Relaxed structures from a DFT study of these cases:
- the sublimation Ti2(C4H11N)4(NtBu)2Cl4(s) → Ti2(C4H11N)4(NtBu)2Cl4(g) (C4H11N has SMILES CC(C)(C)N); molecular crystal, 2 formula units per primitive cell
- the sublimation 1/2 Ti2(C4H11N)4(NtBu)2Cl4(s) → TiC12Cl2H31N3(g) (C4H11N has SMILES CC(C)(C)N); molecular crystal, 2 formula units per primitive cell
- solid Ti2(C4H11N)4(NtBu)2Cl4 (C4H11N has SMILES CC(C)(C)N); molecular crystal, 2 formula units per primitive cell
- gaseous Ti2(C4H11N)4(NtBu)2Cl4 (C4H11N has SMILES CC(C)(C)N); 2 formula units per primitive cell
- gaseous TiC12Cl2H31N3, the monomer of Ti2(C4H11N)4(NtBu)2Cl4 (C4H11N has SMILES CC(C)(C)N); 2 formula units per primitive cell

They can include metastable forms, forms that only their symmetry keeps from distorting, and reference structures, such as a clean host or a free molecule. Many lattices were held, and may come from another functional.

The crystal (TiC12Cl2H31N3), relaxed in rev-vdW-DF2 with the lattice free:
{"group": "P2_1/c", "cell": {"a": 13.528, "b": 10.306, "c": 14.315, "beta": 118.08}, "sites": [["C", "4e", 0.129, 0, 0.8761], ["C", "4e", 0.171, 0.6466, 0.7908], ["C", "4e", 0.1841, 0.0915, 0.9715], ["C", "4e", 0.1904, 0.0268, 0.0701], ["C", "4e", 0.2201, 0.5734, 0.8965], ["C", "4e", 0.2738, 0.6694, 0.9883], ["C", "4e", 0.3007, 0.1298, 0.9896], ["C", "4e", 0.3038, 0.0282, 0.4002], ["C", "4e", 0.3878, 0.5263, 0.2875], ["C", "4e", 0.39, 0.0925, 0.7228], ["C", "4e", 0.4124, 0.2164, 0.7896], ["C", "4e", 0.4837, 0.0762, 0.6914], ["Cl", "4e", 0.0787, 0.2311, 0.6536], ["Cl", "4e", 0.0909, 0.5987, 0.0984], ["H", "4e", 0.0349, 0.1866, 0.935], ["H", "4e", 0.0473, 0.535, 0.3654], ["H", "4e", 0.0665, 0.5731, 0.8951], ["H", "4e", 0.0865, 0.0534, 0.3386], ["H", "4e", 0.1009, 0.2437, 0.8738], ["H", "4e", 0.1057, 0.0034, 0.0585], ["H", "4e", 0.1078, 0.7178, 0.7854], ["H", "4e", 0.1176, 0.0483, 0.803], ["H", "4e", 0.1315, 0.5783, 0.7239], ["H", "4e", 0.1823, 0.5856, 0.3885], ["H", "4e", 0.2108, 0.7377, 0.9875], ["H", "4e", 0.2314, 0.0899, 0.14], ["H", "4e", 0.2371, 0.6993, 0.7821], ["H", "4e", 0.2375, 0.5648, 0.5855], ["H", "4e", 0.2634, 0.0945, 0.3319], ["H", "4e", 0.2963, 0.1769, 0.9187], ["H", "4e", 0.3108, 0.6182, 0.0646], ["H", "4e", 0.3194, 0.5164, 0.3081], ["H", "4e", 0.3358, 0.0851, 0.4736], ["H", "4e", 0.3397, 0.7249, 0.9813], ["H", "4e", 0.3404, 0.1971, 0.0568], ["H", "4e", 0.3425, 0.2343, 0.8067], ["H", "4e", 0.353, 0.0423, 0.0057], ["H", "4e", 0.3735, 0.6163, 0.2413], ["H", "4e", 0.3748, 0.5188, 0.8962], ["H", "4e", 0.4201, 0.199, 0.2464], ["H", "4e", 0.4342, 0.5691, 0.7369], ["H", "4e", 0.468, 0.5353, 0.3609], ["H", "4e", 0.4716, 0.5122, 0.1441], ["H", "4e", 0.4864, 0.1602, 0.645], ["H", "4e", 0.4906, 0.2075, 0.865], ["N", "4e", 0.1136, 0.2133, 0.9473], ["N", "4e", 0.1265, 0.5041, 0.9049], ["N", "4e", 0.2812, 0.1039, 0.6306], ["Ti", "4e", 0.1412, 0.1065, 0.5473]]}

A free molecule (24 C, 4 Cl, 62 H, 6 N and 2 Ti atoms), relaxed in rev-vdW-DF2:
98
pbc="F F F"
H 5.031 1.874 2.646
H 5.547 3.237 1.616
H 4.927 1.732 0.867
H 3.362 3.293 3.915
H 2.198 4.316 3.027
H 3.94 4.699 2.983
H 3.271 3.206 -0.419
H 3.838 4.677 0.435
H 2.107 4.222 0.465
H -5.031 -1.874 -2.646
H -5.547 -3.237 -1.616
H -4.927 -1.732 -0.867
H -3.362 -3.293 -3.915
H -2.198 -4.316 -3.027
H -3.94 -4.699 -2.983
H -3.271 -3.206 0.419
H -3.838 -4.677 -0.435
H -2.107 -4.222 -0.465
H 1.955 0.035 5.311
H 3.003 0.94 4.182
H 3.725 -0.069 5.476
H 2.736 -3.365 3.891
H 1.775 -2.489 5.118
H 3.539 -2.643 5.308
H 4.298 -2.087 2.342
H 5.095 -1.334 3.75
H 4.408 -0.319 2.446
H -2.478 1.132 4.264
H -3.035 1.922 2.763
H -2.677 2.901 4.214
H -1.036 4.321 2.837
H -1.434 3.336 1.4
H 0.265 3.511 1.907
H 1.069 2.342 4.056
H -0.096 1.398 5.034
H -0.22 3.172 4.977
H 2.478 -1.132 -4.264
H 3.035 -1.922 -2.763
H 2.677 -2.901 -4.214
H 1.036 -4.321 -2.837
H 1.434 -3.336 -1.4
H -0.265 -3.511 -1.907
H -1.069 -2.342 -4.056
H 0.096 -1.398 -5.034
H 0.22 -3.172 -4.977
H -1.955 -0.035 -5.311
H -3.003 -0.94 -4.182
H -3.725 0.069 -5.476
H -2.736 3.365 -3.891
H -1.775 2.489 -5.118
H -3.539 2.643 -5.308
H -4.298 2.087 -2.342
H -5.095 1.334 -3.75
H -4.408 0.319 -2.446
H 0.934 -1.198 3.305
H 1.872 -1.824 2.134
H -1.194 0.899 1.582
H -0.733 0.142 2.931
H 1.194 -0.899 -1.582
H 0.733 -0.142 -2.931
H -0.934 1.198 -3.305
H -1.872 1.824 -2.134
Cl 2.951 -0.616 -0.105
Cl -2.951 0.616 0.105
N 2.433 1.896 1.76
N -2.433 -1.896 -1.76
Cl -0.342 -1.602 0.636
Cl 0.342 1.602 -0.636
C 4.811 2.422 1.717
C 3.206 3.877 2.994
C 3.135 3.829 0.478
C -4.811 -2.422 -1.717
C -3.206 -3.877 -2.994
C -3.135 -3.829 -0.478
C 2.902 0.003 4.748
C 2.733 -2.499 4.572
C 4.264 -1.233 3.036
C -2.362 2.025 3.627
C -0.767 3.415 2.272
C 0.022 2.28 4.38
C 2.362 -2.025 -3.627
C 0.767 -3.415 -2.272
C -0.022 -2.28 -4.38
C -2.902 -0.003 -4.748
C -2.733 2.499 -4.572
C -4.264 1.233 -3.036
C 3.38 2.991 1.747
C -3.38 -2.991 -1.747
C 2.94 -1.19 3.796
C -0.904 2.185 3.17
C 0.904 -2.185 -3.17
C -2.94 1.19 -3.796
N 1.818 -1.041 2.802
N -0.514 0.973 2.365
N 0.514 -0.973 -2.365
N -1.818 1.041 -2.802
Ti 1.443 0.605 1.274
Ti -1.443 -0.605 -1.274

A free molecule (24 C, 4 Cl, 62 H, 6 N and 2 Ti atoms), relaxed in rev-vdW-DF2:
98
pbc="F F F"
H 4.972 1.64 0.748
H 5.132 1.757 2.524
H 5.646 3.121 1.495
H 3.534 3.194 3.86
H 2.365 4.253 3.021
H 4.113 4.6 2.927
H 2.196 4.195 0.461
H 3.309 3.164 -0.47
H 3.935 4.612 0.383
H -5.141 -1.536 -0.958
H -5.435 -3.28 -0.677
H -4.231 -2.388 0.308
H -4.687 -2.077 -3.429
H -3.411 -3.249 -3.863
H -4.927 -3.816 -3.114
H -2.393 -4.055 -0.327
H -3.641 -4.974 -1.224
H -2.137 -4.474 -2.045
H 2.775 -3.471 3.714
H 1.874 -2.607 4.994
H 3.64 -2.8 5.12
H 4.458 -0.423 2.286
H 4.312 -2.187 2.147
H 5.17 -1.48 3.544
H 3.139 0.82 4.099
H 3.879 -0.234 5.346
H 2.107 -0.091 5.238
H 0.083 1.348 5.06
H -0.002 3.125 5.031
H 1.235 2.278 4.055
H -2.491 2.918 4.351
H -2.329 1.144 4.37
H -2.92 1.967 2.9
H 0.383 3.5 1.953
H -0.868 4.322 2.939
H -1.336 3.368 1.502
H 2.125 -1.149 -4.503
H 2.91 -1.711 -2.998
H 2.51 -2.875 -4.292
H 1.184 -4.27 -2.611
H 1.607 -3.102 -1.325
H -0.101 -3.506 -1.628
H -1.237 -2.646 -3.767
H -0.281 -1.741 -4.978
H 0.032 -3.475 -4.722
H -3.664 2.772 -5.148
H -3.108 3.441 -3.593
H -1.92 2.873 -4.801
H -4.564 1.777 -2.353
H -5.105 1.036 -3.886
H -4.343 0.032 -2.611
H -1.644 0.386 -5.241
H -2.647 -0.793 -4.343
H -3.381 0.242 -5.604
H 0.999 -1.255 3.24
H 1.885 -1.872 2.026
H -1.143 0.923 1.642
H -0.652 0.137 2.963
H 1.104 -0.745 -1.718
H 0.455 -0.178 -3.096
H -1.018 1.499 -3.039
H -2.146 1.858 -1.924
Cl 2.908 -0.63 -0.224
Cl -2.965 0.702 0.216
N 2.51 1.845 1.718
N -2.571 -1.791 -1.709
Cl -0.402 -1.593 0.641
Cl 0.332 1.622 -0.613
C 4.897 2.321 1.608
C 3.362 3.793 2.951
C 3.215 3.779 0.438
C -4.663 -2.493 -0.698
C -4.182 -3.003 -3.116
C -2.89 -4.17 -1.302
C 2.813 -2.622 4.416
C 4.317 -1.348 2.86
C 3.036 -0.128 4.646
C 0.199 2.236 4.414
C -2.215 2.043 3.741
C -0.638 3.419 2.352
C 2.167 -1.97 -3.767
C 0.872 -3.341 -2.108
C -0.24 -2.536 -4.215
C -2.908 2.67 -4.355
C -4.326 1.011 -3.108
C -2.637 0.209 -4.793
C 3.48 2.92 1.689
C -3.562 -2.847 -1.715
C 3.02 -1.299 3.665
C -0.771 2.179 3.236
C 0.788 -2.211 -3.135
C -2.957 1.266 -3.738
N 1.869 -1.105 2.713
N -0.436 0.971 2.401
N 0.366 -0.949 -2.421
N -1.917 1.173 -2.658
Ti 1.479 0.585 1.238
Ti -1.519 -0.551 -1.221

A free molecule (12 C, 2 Cl, 31 H, 3 N and 1 Ti atoms), relaxed in rev-vdW-DF2:
49
pbc="F F F"
H 1.808 -2.861 -0.465
H 3.355 -2.989 0.416
H 3.211 -1.886 -0.987
H 0.538 -2.244 1.643
H 1.128 -0.921 2.689
H 2.049 -2.444 2.569
H 4.075 -0.001 0.519
H 4.128 -1.101 1.933
H 3.196 0.426 2.003
H -2.423 -1.378 -0.402
H -0.676 -1.736 -0.243
H -1.771 -2.902 -1.049
H -2.33 -0.729 -4.107
H -3.371 -0.706 -2.652
H -2.818 -2.255 -3.331
H 0.13 -1.385 -3.911
H -0.365 -2.915 -3.133
H 0.805 -1.824 -2.33
H -2.919 3.31 1.288
H -1.528 4.271 1.87
H -2.386 3.174 2.98
H -0.168 1.972 3.516
H 0.672 3.121 2.437
H 0.853 1.373 2.169
H -1.113 -0.002 1.348
H -2.675 0.79 0.958
H -2.164 0.623 2.652
H -1.752 0.712 -1.585
H -0.777 0.722 -2.911
H -0.052 3.228 0.122
H -1.442 2.551 -0.43
Cl 1.926 0.849 -3.034
Cl 2.315 2.887 -0.297
N 1.432 -0.208 0.081
C 2.683 -2.292 -0.111
C 1.44 -1.722 2.002
C 3.49 -0.413 1.354
C -1.552 -1.834 -0.9
C -2.52 -1.214 -3.135
C -0.102 -1.862 -2.947
C -2.033 3.295 1.945
C 0.146 2.156 2.477
C -1.799 0.809 1.631
C 2.247 -1.148 0.822
C -1.27 -1.171 -2.246
C -1.081 2.155 1.564
N -0.913 0.279 -1.991
N -0.611 2.362 0.146
Ti 0.982 1.078 -0.936

A free molecule (12 C, 2 Cl, 31 H, 3 N and 1 Ti atoms), relaxed in rev-vdW-DF2:
49
pbc="F F F"
H 3.74 1.73 -0.275
H 3.845 3.008 -1.523
H 3.683 1.288 -1.998
H 1.765 2.959 0.789
H 0.314 3.325 -0.189
H 1.833 4.218 -0.474
H 1.606 1.827 -3.392
H 1.79 3.555 -2.954
H 0.246 2.707 -2.649
H -1.453 0.411 2.192
H -0.199 1.299 1.255
H -0.315 1.49 3.028
H 0.946 -1.999 3.808
H -0.776 -1.54 3.664
H 0.357 -0.494 4.553
H 2.726 -0.703 2.54
H 2.147 0.83 3.247
H 2.254 0.637 1.467
H -3.686 -0.522 0.467
H -2.549 -1.697 1.183
H -4.004 -2.269 0.344
H -2.574 -3.729 -1.205
H -1.112 -3.175 -0.361
H -1.234 -2.987 -2.128
H -2.889 -1.328 -3.129
H -3.907 -0.316 -2.06
H -4.219 -2.066 -2.199
H -0.485 -1.774 1.282
H 1.134 -2.062 1.308
H -1.658 0.26 -0.37
H -1.348 -0.075 -1.946
Cl 2.777 -2.024 -0.595
Cl 0.58 -1.212 -3.235
N 1.261 0.896 -0.918
C 3.373 2.046 -1.264
C 1.412 3.233 -0.217
C 1.342 2.595 -2.651
C -0.411 0.774 2.198
C 0.256 -1.151 3.676
C 2.014 0.128 2.41
C -3.212 -1.507 0.322
C -1.803 -2.943 -1.189
C -3.427 -1.302 -2.168
C 1.839 2.179 -1.255
C 0.573 -0.383 2.386
C -2.459 -1.569 -1.009
N 0.431 -1.316 1.212
N -1.393 -0.496 -1.009
Ti 0.867 -0.754 -0.969
